Relaxed structures: amorphous B42Zn40Si18 oxide

A learned potential made each cell by melting and quenching, and DFT then relaxed it at 0 K.

A cell of the glass, with its volume free (B18O60Si8Zn17), relaxed in r2SCAN+rVV10:
103
Lattice="10.4432 0 0 0 10.4432 0 0 0 10.4432" pbc="T T T"
O 7.065 0.293 0.077
Zn 5.082 0.214 0.251
O 4.009 1.926 0.26
O 0.492 5.586 0.255
O 5.876 4.335 0.355
B 3.991 8.012 0.443
O 2.701 4.76 0.475
Zn 1.006 7.487 0.718
O 10.001 8.748 0.782
Zn 2.186 2.283 0.904
O 1.828 0.26 0.988
B 8.933 8.229 1.444
B 7.321 10.213 1.363
O 7.654 8.744 1.457
O 4.343 7.46 1.654
Zn 8.632 2.681 1.776
O 8.41 0.521 2.032
Si 5.969 4.338 1.99
Zn 0.504 4.853 2.084
Zn 3.39 5.729 2.135
O 6.012 10.246 2.095
B 2.342 10.25 2.149
O 9.159 7.124 2.237
O 6.888 5.706 2.275
O 6.81 3.012 2.432
O 1.525 3.228 2.477
Zn 5.887 8.281 2.548
O 1.6 6.494 2.592
O 1.918 9.024 2.623
O 3.321 0.548 2.768
O 4.588 4.47 2.766
Si 8.276 6.021 3.031
O 9.245 4.727 3.064
Zn 6.117 1.378 3.211
Si 8.806 0.67 3.637
O 9.386 2.174 3.575
Si 1.809 7.756 3.593
B 1.622 2.951 3.808
O 9.98 10.092 4.036
B 3.299 1.015 4.131
O 4.664 1.71 4.391
O 2.257 1.939 4.412
O 3.205 7.489 4.415
O 7.479 0.456 4.522
O 7.879 6.469 4.542
O 5.995 7.944 4.498
O 0.96 3.865 4.653
O 0.647 7.929 4.713
Zn 9.302 3.68 4.783
O 3.126 10.298 5.042
B 6.693 6.915 5.089
Si 0.019 9.29 5.342
B 5.163 2.293 5.549
Zn 4.615 8.914 5.535
O 6.383 2.875 5.627
B 2.964 6.929 5.694
O 2.213 5.836 5.752
Si 1.43 4.489 6.133
O 6.245 6.336 6.25
B 2.398 10.41 6.243
O 1.084 10.078 6.251
Zn 7.144 0.145 6.441
O 9.219 9.099 6.351
O 8.501 3.702 6.505
O 5.264 10.32 6.649
O 4.34 2.146 6.668
O 4.302 4.547 6.709
O 0.015 4.919 6.706
O 3.488 7.663 6.703
B 7.225 3.056 6.87
O 2.273 3.372 6.883
B 3.635 3.377 7.229
Si 5.588 5.298 7.302
O 3.007 0.254 7.404
B 4.379 0.692 7.377
O 7.426 1.778 7.488
B 9.508 4.261 7.528
O 6.552 4.065 7.823
Si 8.982 9.006 7.99
O 7.362 9.086 8.008
O 10.077 3.21 8.363
O 8.869 5.227 8.416
O 9.582 7.558 8.443
Zn 3.123 7.097 8.473
O 5.122 6.184 8.623
O 4.793 1.02 8.728
O 3.795 3.215 8.706
O 2.013 5.6 8.797
O 9.577 10.281 8.807
B 8.797 6.511 8.877
Zn 7.973 1.124 9.139
Zn 6.393 7.925 9.255
B 4.176 2.071 9.363
B 9.927 2.859 9.654
Zn 7.419 4.535 9.66
Zn 4.281 4.772 9.827
O 7.772 6.667 9.778
B 1.706 5.294 10.065
O 4.913 8.75 10.171
O 8.662 3.044 10.308
O 2.752 7.807 10.313
Zn 0.188 0.085 10.421
O 0.393 2.138 10.384

A cell of the glass, with its volume free (B18O58Si7Zn17), relaxed in r2SCAN+rVV10:
100
Lattice="10.2971 0 0 0 10.2971 0 0 0 10.2971" pbc="T T T"
O 0.104 1.06 0.17
O 5.354 8.184 0.206
B 4.478 3.425 0.301
B 4.641 9.453 0.411
Zn 4.621 6.314 0.461
Zn 9.211 8.031 0.552
O 4.822 2.26 0.896
Zn 0.782 2.72 0.938
O 7.068 4.142 0.915
O 3.987 4.49 0.909
O 3.216 9.281 0.918
B 8.012 3.052 1.041
O 0.825 5.328 1.077
O 8.674 6.229 1.249
O 5.488 10.136 1.42
O 3.179 6.951 1.545
O 9.268 3.565 1.638
O 7.382 1.907 1.716
B 2.754 8.202 1.7
Si 5.786 1.366 1.807
Si 9.712 5.182 1.897
Zn 6.413 8.141 1.894
O 8.187 8.974 1.867
O 5.998 6.003 2.029
B 6.722 4.846 2.116
Zn 2.516 5.007 2.111
O 2.071 2.993 2.356
O 1.851 8.462 2.737
B 8.44 9.023 3.215
O 2.612 0.558 3.349
O 7.083 4.292 3.308
O 5.544 1.439 3.417
O 9.966 5.513 3.426
Si 1.905 2.013 3.601
Zn 4.904 6.444 3.626
O 5.571 8.29 3.616
O 0.314 1.582 3.658
O 8.554 0.021 3.781
Zn 7.189 2.349 3.844
O 3.198 5.503 3.865
O 8.493 7.954 4.04
Si 2.088 9.441 3.996
Zn 4.885 10.03 4.186
Si 9.866 0.5 4.577
B 0.209 5.238 4.714
O 0.795 3.947 4.757
O 0.617 9.533 4.782
B 2.64 6.067 4.97
O 3.24 9.08 5.036
O 2.46 2.422 5.099
Zn 7.607 4.992 5.098
O 1.258 6.308 5.102
O 5.999 6.129 5.286
Zn 6.786 8.077 5.33
Zn 9.83 7.535 5.446
O 7.98 2.929 5.456
B 1.673 3.409 5.653
O 9.44 5.438 5.744
O 6.132 9.992 5.706
O 9.485 1.128 6.017
O 3.498 6.429 5.981
B 8.814 2.295 6.309
B 4.997 6.213 6.384
O 8.294 7.9 6.686
Zn 3.423 8.299 6.795
O 1.664 3.788 6.948
B 5.726 10.192 6.952
O 5.024 4.943 7.074
O 5.235 7.481 7.094
O 4.475 0.404 7.26
Zn 10.18 4.617 7.419
O 9.084 2.825 7.579
O 10.287 7.564 7.783
B 8.892 7.699 7.872
O 6.63 9.758 7.984
O 7.066 1.709 8.142
O 2.375 8.566 8.329
Zn 2.587 2.995 8.426
O 7.229 4.043 8.433
B 7.404 0.449 8.507
B 7.919 2.806 8.479
Si 5.664 4.563 8.471
B 3.927 0.475 8.551
Zn 6.204 7.857 8.737
O 2.722 1.094 8.788
Si 1.231 7.586 8.893
O 8.209 7.558 9.072
O 4.64 3.468 9.165
O 9.87 5.093 9.232
O 1.752 6.092 9.223
O 8.502 0.18 9.304
O 5.937 5.875 9.376
O 4.635 10.19 9.513
O 1.494 3.738 9.774
B 0.913 5.056 9.839
Zn 8.025 5.56 9.775
B 9.185 1.204 9.93
O 8.483 2.491 9.926
Zn 1.723 10.106 9.949
O 0.657 8.413 10.196

A cell of the glass, with its volume free (B18O60Si8Zn17), relaxed in r2SCAN+rVV10:
103
Lattice="10.9683 0 0 0 10.9683 0 0 0 10.9683" pbc="T T T"
Zn 8.686 0.519 0.213
Si 0.293 1.663 0.196
O 7.035 1.298 0.365
O 4.746 2.386 0.427
O 0.108 7.089 0.385
Zn 3.169 1.297 0.458
B 0.196 5.718 0.503
O 4.44 10.43 0.475
O 7.431 4.131 0.811
O 3.875 7.099 0.798
B 2.948 8.11 0.86
O 0.743 2.965 1.042
O 10.304 0.757 1.16
O 10.768 5.067 1.633
O 5.704 5.97 1.764
B 10.945 3.703 1.888
B 4.62 6.765 1.935
Zn 6.093 1.998 2.022
O 2.68 8.74 2.038
Si 6.815 4.836 2.1
O 2.921 1.073 2.431
Zn 4.12 10.463 2.364
O 10.321 3.102 2.937
O 6.114 3.629 3.001
O 8.079 0.66 3.091
Zn 9.963 1.091 3.101
O 7.99 5.431 3.056
O 5.709 0.461 3.189
O 4.266 7.279 3.152
B 3.173 8.204 3.331
O 2.49 3.169 3.47
B 2.786 1.819 3.553
B 6.99 0.162 3.666
O 1.784 5.356 3.909
Zn 9.295 4.219 4.021
O 3.616 9.48 4.026
O 2.04 7.724 4.107
O 0.139 0.139 4.314
B 2.386 4.203 4.367
B 1.502 6.566 4.488
Zn 7.841 6.676 4.493
Zn 1.996 10.36 4.741
O 2.938 1.195 4.796
O 6.894 10.337 4.838
Zn 6.527 3.889 4.862
O 8.439 8.259 5.157
Zn 4.88 10.338 5.222
O 8.303 3.044 5.279
O 9.469 5.607 5.276
O 6.276 5.742 5.296
B 10.637 10.421 5.415
O 2.875 4.124 5.64
O 0.657 6.626 5.62
Si 8.031 9.615 5.857
O 9.353 10.567 5.858
B 10.315 6.298 6.005
O 0.652 9.665 6.028
Zn 3.61 2.265 6.218
O 5.581 3.014 6.319
B 8.485 2.36 6.437
O 5.184 7.785 6.502
O 5.209 0.779 6.589
B 6.133 1.771 6.591
Si 5.941 6.365 6.744
B 3.926 8.292 6.809
O 7.436 1.583 6.915
Zn 3.048 5.599 6.872
O 3.864 9.644 6.91
O 2.83 7.492 6.957
Zn 0.956 8.139 7.122
O 9.637 2.367 7.177
O 10.017 6.829 7.25
O 7.338 9.591 7.321
O 7.321 6.542 7.536
O 4.865 5.507 7.616
Zn 5.544 10.218 7.868
O 1.047 2.49 8.028
O 3.382 2.828 8.113
B 2.114 3.268 8.24
Zn 5.124 3.761 8.215
O 10.723 0.202 8.305
Si 10.583 1.817 8.35
Si 8.764 6.376 8.295
O 1.93 4.682 8.382
O 9.003 4.841 8.709
O 1.168 6.81 8.974
B 10.29 10.181 9.138
Zn 7.694 8.914 9.198
O 0.159 9.059 9.211
O 6.427 3.005 9.328
B 1.239 5.475 9.27
O 5.282 0.577 9.51
O 8.755 7.402 9.507
O 5.837 9.297 9.743
O 9.111 10.229 9.811
O 10.199 2.146 9.923
Zn 7.959 4.186 10.048
Si 0.834 7.93 10.152
Si 5.873 1.877 10.347
B 5.192 10.335 10.337
O 0.746 4.98 10.424
O 1.578 0.986 10.532
O 2.232 8.475 10.71

A cell of the glass, with its volume free (B18O60Si8Zn17), relaxed in r2SCAN+rVV10:
103
Lattice="10.6719 0 0 0 10.6719 0 0 0 10.6719" pbc="T T T"
B 9.547 4.304 0.039
O 4.312 3.57 0.087
O 6.866 2.379 0.337
O 2.573 9.309 0.307
B 9.711 8.878 0.692
O 2.46 6.392 0.854
O 8.726 8.031 1.038
O 9.653 10.207 1.014
Zn 8.868 2.113 1.22
O 5.3 0.325 1.337
O 9.181 4.513 1.368
Si 6.126 1.704 1.581
Si 3.929 3.589 1.668
B 10.563 0.152 1.879
B 3.259 6.228 1.942
O 0.714 4.549 2.013
O 10.457 1.474 2.069
O 2.477 2.997 2.076
B 10.129 5.067 2.224
Zn 2.333 8.692 2.161
O 4.02 5.09 2.255
O 5.124 2.726 2.393
O 5.727 8.619 2.429
O 7.435 1.336 2.513
O 0.799 9.99 2.526
Zn 7.682 8.497 2.621
B 1.375 3.572 2.677
Si 5.038 10.044 2.656
O 3.352 7.223 2.873
O 9.835 6.038 3.107
O 3.518 10.002 3.128
Zn 1.921 0.335 3.689
O 7.312 6.906 3.684
B 7.362 0.546 3.751
Zn 5.205 7.208 3.842
O 8.228 10.077 3.768
O 5.881 0.145 3.893
O 1.004 3.301 3.979
O 8.16 4.366 4.087
Si 8.514 5.919 4.113
O 2.995 1.728 4.46
O 7.532 1.532 4.854
Zn 4.772 1.399 4.973
Si 2.063 2.874 5.122
Zn 6.955 3.563 5.11
Zn 9.64 10.09 5.053
O 0.698 0.121 5.308
O 4.704 5.699 5.308
B 4.249 4.432 5.458
O 5.142 3.356 5.57
O 2.908 4.169 5.567
O 9.108 6.333 5.569
O 5.102 7.931 5.728
B 7.857 1.353 6.178
B 1.441 0.646 6.356
O 1.41 2.131 6.427
B 4.542 6.775 6.419
Zn 5.565 9.544 6.419
O 0.589 7.564 6.549
O 8.517 0.247 6.555
O 8.936 8.708 6.592
O 5.235 0.696 6.697
Si 9.668 7.271 6.718
O 3.139 6.947 6.766
O 7.582 2.442 6.974
O 2.253 10.637 7.132
Si 1.804 7.173 7.549
B 8.475 9.779 7.516
Zn 5.665 2.485 7.649
O 5.301 6.289 7.563
O 10.303 4.243 7.848
O 7.073 9.579 7.877
Zn 3.802 0.385 8.126
B 5.106 5.104 8.215
O 9.492 6.563 8.191
O 10.256 1.472 8.264
Zn 1.003 2.838 8.293
Zn 8.921 2.944 8.254
O 6.186 4.246 8.426
O 1.196 5.927 8.458
O 3.865 4.651 8.642
B 10.456 5.434 8.555
O 9.348 9.943 8.631
O 4.109 2.187 8.744
O 2.035 8.296 8.745
B 10.322 0.238 8.79
B 6.283 9.017 8.861
O 4.964 9.405 8.884
B 3.587 3.349 9.389
O 0.792 10.592 9.509
O 2.172 3.37 9.66
O 6.838 8.032 9.658
Si 1.333 9.148 9.957
Zn 2.155 5.27 10.088
O 10.166 5.347 10.053
Zn 8.749 6.893 10.078
Zn 3.913 8.259 10.094
O 9.204 3.125 10.181
B 6.217 6.886 10.261
Zn 6.331 4.11 10.384
O 7.111 5.879 10.529
O 4.921 6.78 10.503
O 0.082 8.325 10.62

A cell of the glass, with its volume free (B18O58Si7Zn17), relaxed in r2SCAN+rVV10:
100
Lattice="10.5233 0 0 0 10.5233 0 0 0 10.5233" pbc="T T T"
B 8.621 3.876 0.018
O 7.97 1.296 0.115
O 0.388 1.815 0.124
O 7.32 4.333 0.09
O 7.114 7.676 0.285
Zn 5.406 6.702 0.424
Zn 3.606 10.109 0.369
O 9.801 8.021 0.569
Zn 6.045 1.648 0.668
B 8.606 0.529 1.034
Si 8.326 8.208 1.217
O 5.363 10.409 1.176
O 9.218 3.745 1.28
Zn 2.44 7.555 1.275
B 0.276 1.551 1.434
O 8.057 9.805 1.365
O 2.377 9.516 1.669
O 9.677 0.88 1.838
O 4.255 7.255 1.895
B 9.144 4.806 2.126
O 10.208 5.66 2.141
O 1.298 1.776 2.328
O 3.921 2.634 2.294
O 6.273 2.654 2.265
O 1.982 4.333 2.44
O 8.276 7.502 2.688
O 6.138 6.324 2.809
Si 2.419 2.811 2.861
B 5.152 7.304 2.922
B 5.124 2.814 2.973
O 8.084 5.038 2.978
B 2.475 9.959 2.978
Si 0.959 5.394 3.071
Zn 5.282 10.139 3.14
O 1.682 6.871 3.156
B 7.474 6.386 3.281
O 3.444 0.099 3.567
O 1.342 9.458 3.767
Zn 7.319 3.415 3.856
O 5.164 8.281 3.874
O 5.287 3.147 4.298
O 6.588 0.399 4.402
Si 1.414 7.937 4.398
B 7.94 0.643 4.507
O 2.488 2.731 4.459
O 0.365 4.861 4.475
O 8.395 1.956 4.589
Zn 8.743 8.242 4.584
O 7.569 6.688 4.725
O 8.851 10.131 4.667
O 0.004 7.674 5.128
Zn 0.197 10.406 5.175
O 0.616 1.686 5.515
O 2.548 7.829 5.516
Zn 5.722 1.777 5.578
B 1.794 2.327 5.551
B 6.718 6.019 5.652
Zn 4.463 7.852 5.68
B 0.577 4.736 5.82
O 7.131 4.672 5.819
O 5.685 6.549 6.241
Zn 9.36 2.428 6.276
O 1.823 5.076 6.338
O 10.124 4.242 6.631
O 2.32 2.792 6.751
O 4.649 1.03 6.918
O 7.132 2.613 6.972
B 6.921 3.965 7.003
B 2.606 4.135 6.999
Zn 1.179 7.829 7.035
O 0.488 9.666 7.018
O 4.394 8.887 7.524
O 9.26 1.049 7.688
O 3.541 4.353 7.927
Si 4.88 10.41 8.023
O 6.578 4.663 8.117
Si 10.503 0.14 8.197
Zn 3.792 2.29 8.414
O 2.758 7.393 8.367
Zn 10.196 5.001 8.464
O 0.547 6.633 8.493
O 1.231 1.097 8.631
Zn 7.58 1.412 8.624
B 3.882 8.115 8.611
O 6.414 10.302 8.573
O 3.863 0.358 9.2
O 9.263 3.722 9.375
B 1.64 7.069 9.365
O 5.651 2.58 9.491
O 9.937 9.769 9.478
Si 6.082 4.151 9.581
B 1.365 1.952 9.704
O 2.412 2.801 9.813
Zn 3.005 4.684 9.839
O 4.483 8.227 9.83
O 1.309 8.408 9.947
O 4.899 5.042 10.218
B 10.519 8.735 10.16
Zn 6.273 9.38 10.281
O 2.045 6.211 10.433

A cell of the glass, with its volume free (B18O60Si8Zn17), relaxed in r2SCAN+rVV10:
103
Lattice="10.5498 0 0 0 10.5498 0 0 0 10.5498" pbc="T T T"
O 3.293 7.942 0.112
B 0.127 8.746 0.093
Si 4.286 9.219 0.15
Si 7.307 9.002 0.309
O 5.747 8.561 0.47
O 8.291 7.754 0.639
B 5.576 2.444 0.721
O 7.387 5.591 0.728
O 4.297 2.856 1.022
O 0.682 1.978 1.182
Si 9.655 1.911 1.286
B 8.325 6.535 1.289
O 3.701 10.191 1.33
O 0.161 9.14 1.417
O 7.572 10.106 1.455
O 6.617 2.559 1.616
O 8.859 3.284 1.649
Zn 5.397 6.016 1.578
B 3.926 3.545 2.151
B 7.604 3.309 2.268
O 9.128 6.218 2.316
Zn 1.8 1.302 2.447
O 9.212 0.907 2.475
B 8.082 0.151 2.561
O 2.694 3.168 2.653
B 0.279 8.591 2.669
B 3.992 10.363 2.667
O 4.717 4.447 2.766
O 4.389 7.365 2.899
O 1.154 7.576 2.929
O 6.582 6.732 3.093
O 5.261 10.091 3.103
Zn 0.226 5.87 3.202
O 3.024 0.32 3.482
O 7.372 3.892 3.462
B 5.489 7.236 3.725
O 10.032 9.096 3.679
O 7.421 0.199 3.761
Zn 2.82 7.508 3.833
B 6.067 0.348 3.857
O 1.835 5.117 4.075
Zn 7.952 5.731 4.062
Si 2.216 3.537 4.221
O 0.993 2.365 4.269
Zn 5.611 3.469 4.349
O 5.551 1.386 4.597
B 10.35 2.02 4.938
O 9.852 5.616 4.989
O 9.911 0.766 5.102
O 3.446 3.044 5.12
O 5.36 7.462 5.077
Si 10.171 9.725 5.182
Zn 3.677 1.064 5.422
O 9.583 3.011 5.452
O 1.151 9.647 5.643
O 2.676 7.585 5.745
O 7.411 6.567 5.875
Zn 1.63 6.048 5.956
Si 10.101 4.404 6.11
B 6.188 7.124 6.138
O 9.209 8.994 6.248
O 6.073 3.589 6.309
Zn 6.364 1.268 6.477
O 1.146 4.244 6.483
O 3.5 10.023 6.52
Zn 9.129 6.973 6.61
Si 2.274 8.964 6.578
O 6.385 9.921 6.551
B 4.913 3.348 7.071
O 4.619 2.011 7.31
O 9.131 4.765 7.323
O 0.365 6.908 7.295
O 5.7 7.282 7.436
Zn 8.026 9.879 7.47
Zn 7.751 3.488 7.589
Zn 5.002 9.211 7.606
O 7.86 1.561 7.717
O 4.274 4.393 7.673
O 1.878 8.628 8.104
Zn 2.432 4.396 8.265
Zn 5.505 5.672 8.54
Si 1.228 7.137 8.691
O 2.834 6.495 8.857
O 0.654 0.997 9.064
Zn 3.922 1.428 9.06
O 2.328 2.63 9.106
O 0.88 5.352 9.113
B 1.006 2.328 9.192
O 7.017 4.54 9.154
O 10.502 3.215 9.275
O 4.311 10.042 9.308
B 10.351 4.586 9.379
O 7.473 9.658 9.391
Zn 7.343 1.109 9.506
B 10.178 0.444 9.738
O 10.117 9.645 9.768
O 9.233 5.106 9.982
B 3.578 6.786 9.982
O 5.689 1.804 10.092
B 7.876 5.023 10.082
O 0.584 7.581 10.145
O 4.609 5.964 10.327
O 9.18 1.217 10.393
